Relaxed structures from a DFT study of these cases:
- tetrakis(dimethylamido)zirconium adsorbed on methylated amorphous SiO2 (a model of SiOCH), with 2.8 Si-CH3 and 1.4 OH per nm²
- the reaction O-H* + Zr(NMe2)4 → O-Zr(NMe2)3* + HNMe2 (Zr(NMe2)4 = tetrakis(dimethylamido)zirconium) on methylated amorphous SiO2 (a model of SiOCH), with 2.8 Si-CH3 and 1.4 OH per nm²

They can include metastable forms and reference structures, such as a clean host or a free molecule. Learned potentials proposed many of the starting structures, and made any amorphous part.

A slab (C10H37N3O56Si29Zr), relaxed in r2SCAN+rVV10 with the first 34 atoms held:
136
Lattice="12.0481 0 0 -0.1842 12.0409 0 0 0 32.5" pbc="T T F"
H 6.495 8.504 6
H 1.397 2.37 6.221
H 5.891 4.253 6.189
H 11.44 11.547 6.236
O 0.269 11.591 6.618
O 0.771 2.226 6.933
O 8.161 3.645 7.092
H 10.633 4.226 7.212
Si 6.606 3.958 7.436
Si 6.571 8.685 7.449
Si 0.771 0.764 7.654
O 7.192 10.182 7.744
H 2.94 4.14 7.884
Si 9.444 3.98 8.027
O 5.941 2.668 8.148
O 7.549 7.546 8.092
O 5.076 8.57 8.086
O 2.237 0.405 8.21
O 6.488 5.182 8.481
O 9.145 0.083 8.704
O 11.695 0.874 8.784
O 9.067 5.368 8.81
O 3.884 10.753 8.875
O 9.703 2.679 8.951
Si 7.654 6.183 8.968
Si 7.948 10.878 9.001
Si 3.326 0.06 9.347
Si 10.2 1.178 9.301
Si 4.285 9.267 9.312
O 8.806 9.659 9.647
O 2.968 8.441 9.835
O 6.863 11.426 10.101
O 5.329 9.28 10.562
O 2.308 11.819 10.685
Si 3.02 4.298 9.33
O 3.025 5.894 9.461
O 4.473 1.163 9.662
Si 5.369 2.512 9.671
O 4.386 3.743 9.991
O 1.804 3.606 10.152
O 7.305 6.461 10.517
Si 2.853 7.021 10.574
O 6.535 2.622 10.815
O 10.321 1.085 10.903
Si 9.199 9.479 11.214
O 1.407 6.786 11.274
O 11.723 3.259 11.531
O 10.676 10.027 11.48
O 4.133 7.034 11.582
Si 1.292 3.317 11.663
O 9.016 7.964 11.721
Si 7.091 11.466 11.715
Si 10.465 2.33 11.929
O 9.038 3.155 11.869
Si 4.968 8.402 11.918
Si 7.58 2.408 12.042
Si 7.671 7.088 11.954
Si 1.998 0.295 12.128
O 7.934 0.843 12.067
O 8.167 10.343 12.097
O 1.965 1.931 12.211
O 0.308 11.838 12.329
O 6.405 7.962 12.518
O 1.674 4.575 12.647
Si 1.149 6.125 12.738
O 5.86 11.268 12.744
Si 11.422 10.615 12.787
O 3.977 9.251 12.869
O 7.992 5.961 13.042
O 11.683 6.148 13.325
O 0.271 9.366 13.286
O 2.728 11.617 13.259
O 10.763 1.825 13.416
O 7.078 2.753 13.546
O 1.922 7.173 13.728
H 9.217 3.875 13.755
O 10.39 11.248 13.876
Si 3.35 10.282 13.955
Si 1.129 8.482 14.337
Si 5.964 11.246 14.409
Si 10.355 0.71 14.527
O 9.166 4.273 14.634
Si 8.497 5.765 14.579
H 7.061 9.11 14.696
H 8.272 10.386 14.734
O 6.237 0.724 14.937
O 8.796 1.019 14.853
Si 7.397 1.859 14.915
Si 11.297 6.481 14.911
O 2.263 9.495 14.879
O 4.523 10.726 14.949
H 2.62 2.936 14.968
O 9.707 6.802 14.955
C 7.265 10.122 15.049
H 2.156 1.246 15.184
O 0.058 7.848 15.373
H 6.247 5.431 15.494
C 2.674 2.088 15.667
H 11.444 4.152 15.667
H 6.812 7.089 15.719
O 11.27 0.864 15.814
H 3.728 1.789 15.763
C 7.113 6.04 15.754
H 0.904 5.036 15.953
C 11.862 5.105 15.992
H 7.223 10.121 16.141
C 7.226 2.762 16.504
H 6.292 3.324 16.546
H 8.057 3.43 16.711
H 7.401 5.814 16.781
N 2.068 2.393 16.951
H 2.757 4.39 17.038
H 11.584 5.277 17.034
Zr 0.533 1.111 17.333
H 7.185 2.002 17.289
H 0.544 9.476 17.379
H 2.933 10.2 17.366
C 2.732 3.469 17.64
H 10.519 3.018 17.72
N 1.274 11.417 17.842
H 3.315 11.871 17.81
H 3.777 3.212 17.871
H 11.361 10.637 17.883
C 2.655 11.03 18.028
C 0.35 10.317 18.057
H 2.222 3.692 18.578
C 10.565 2.741 18.781
N 11.59 1.74 19.007
H 9.567 2.374 19.062
H 0.402 9.94 19.089
H 2.842 10.707 19.063
H 10.754 3.662 19.352
C 11.632 1.296 20.382
H 0.34 0.52 20.505
H 10.662 0.888 20.705
H 11.879 2.121 21.066

A slab (C10H37N3O56Si29Zr), relaxed in r2SCAN+rVV10 with the first 34 atoms held:
136
Lattice="12.0481 0 0 -0.1842 12.0409 0 0 0 32.5" pbc="T T F"
H 6.495 8.504 6
H 1.397 2.37 6.221
H 5.891 4.253 6.189
H 11.44 11.547 6.236
O 0.269 11.59 6.618
O 0.771 2.226 6.933
O 8.161 3.645 7.092
H 10.634 4.226 7.212
Si 6.606 3.958 7.436
Si 6.571 8.685 7.449
Si 0.771 0.764 7.654
O 7.192 10.182 7.744
H 2.94 4.14 7.884
Si 9.444 3.98 8.027
O 5.941 2.668 8.148
O 7.549 7.546 8.092
O 5.076 8.57 8.086
O 2.237 0.405 8.21
O 6.488 5.182 8.481
O 9.145 0.083 8.704
O 11.695 0.874 8.784
O 9.067 5.368 8.81
O 3.884 10.753 8.875
O 9.703 2.679 8.951
Si 7.654 6.183 8.968
Si 7.948 10.878 9.001
Si 3.326 0.06 9.347
Si 10.2 1.178 9.301
Si 4.285 9.267 9.312
O 8.806 9.659 9.647
O 2.968 8.441 9.835
O 6.863 11.426 10.101
O 5.329 9.28 10.562
O 2.308 11.819 10.685
Si 3.019 4.298 9.33
O 3.024 5.894 9.463
O 4.473 1.163 9.663
Si 5.368 2.513 9.671
O 4.385 3.743 9.991
O 1.804 3.606 10.152
O 7.306 6.462 10.517
Si 2.853 7.022 10.575
O 6.535 2.623 10.814
O 10.322 1.086 10.903
Si 9.199 9.481 11.213
O 1.407 6.785 11.274
O 11.724 3.258 11.532
O 10.674 10.034 11.481
O 4.133 7.033 11.585
Si 1.292 3.316 11.664
O 9.019 7.966 11.719
Si 7.09 11.467 11.715
Si 10.464 2.331 11.929
O 9.038 3.156 11.867
Si 4.969 8.401 11.918
Si 7.579 2.409 12.04
Si 7.675 7.09 11.952
Si 1.999 0.295 12.128
O 7.934 0.844 12.066
O 8.165 10.343 12.096
O 1.966 1.931 12.212
O 0.309 11.839 12.332
O 6.408 7.961 12.518
O 1.674 4.575 12.647
Si 1.148 6.125 12.739
O 5.858 11.272 12.744
Si 11.419 10.619 12.79
O 3.98 9.25 12.871
O 8.003 5.961 13.036
O 11.682 6.143 13.33
O 0.264 9.367 13.291
O 2.729 11.616 13.259
O 10.759 1.828 13.418
O 7.075 2.755 13.543
O 1.92 7.175 13.728
H 9.214 3.874 13.765
O 10.387 11.253 13.878
Si 3.351 10.281 13.955
Si 1.126 8.482 14.337
Si 5.961 11.25 14.41
Si 10.349 0.715 14.53
O 9.155 4.273 14.643
Si 8.494 5.768 14.578
H 7.063 9.116 14.694
H 8.271 10.395 14.726
O 6.232 0.728 14.937
O 8.789 1.024 14.854
Si 7.39 1.864 14.915
Si 11.298 6.477 14.915
O 2.261 9.495 14.877
H 2.626 2.932 15.015
O 9.707 6.799 14.962
C 7.266 10.128 15.046
O 4.522 10.727 14.95
H 2.163 1.239 15.201
H 6.216 5.479 15.428
O 0.058 7.846 15.376
C 2.675 2.074 15.701
H 11.431 4.151 15.679
C 7.09 6.058 15.728
H 6.818 7.115 15.701
O 11.26 0.87 15.82
H 3.728 1.774 15.803
H 0.902 5.02 15.949
C 11.861 5.101 15.997
H 7.23 10.127 16.139
C 7.211 2.777 16.498
H 6.293 3.365 16.516
H 8.055 3.425 16.717
H 7.339 5.807 16.76
N 2.058 2.36 16.985
H 11.594 5.28 17.041
H 2.752 4.354 17.098
Zr 0.517 1.079 17.35
H 7.133 2.024 17.287
H 0.435 9.447 17.385
H 2.849 10.113 17.359
C 2.716 3.429 17.693
H 10.575 3.056 17.779
N 1.222 11.366 17.849
H 3.273 11.771 17.811
H 3.757 3.167 17.937
H 11.29 10.641 17.903
C 2.594 10.944 18.028
C 0.271 10.291 18.067
H 2.194 3.645 18.626
C 10.588 2.731 18.826
N 11.569 1.684 19.03
H 9.57 2.392 19.071
H 0.321 9.908 19.098
H 2.776 10.611 19.06
H 10.799 3.618 19.442
C 11.568 1.182 20.384
H 0.247 0.375 20.488
H 10.58 0.794 20.672
H 11.829 1.969 21.107
